Relaxed structures from a DFT study of the gas-phase insertion Al(CH3)3 + SiCl2 → Al(SiCl2CH3)(CH3)2

They can include metastable forms and fragments. Learned potentials proposed many of the starting structures.

A free molecule (1 Al, 3 C, 2 Cl, 9 H and 1 Si atoms, singlet), relaxed in ωB97X-D3(BJ):
16
pbc="F F F"
Al -0.525 0.498 0.622
C -1.835 -0.839 1.168
H -2.445 -1.162 0.305
H -1.338 -1.749 1.549
H -2.525 -0.481 1.949
C -0.447 2.301 1.352
H -1.448 2.765 1.399
H -0.065 2.274 2.388
H 0.215 2.966 0.775
C 1.435 -1.799 -1.661
H 2.155 -1.808 -2.494
H 0.502 -2.279 -1.997
H 1.853 -2.387 -0.829
Si 1.099 -0.054 -1.115
Cl 0.433 0.976 -2.799
Cl 2.935 0.777 -0.612
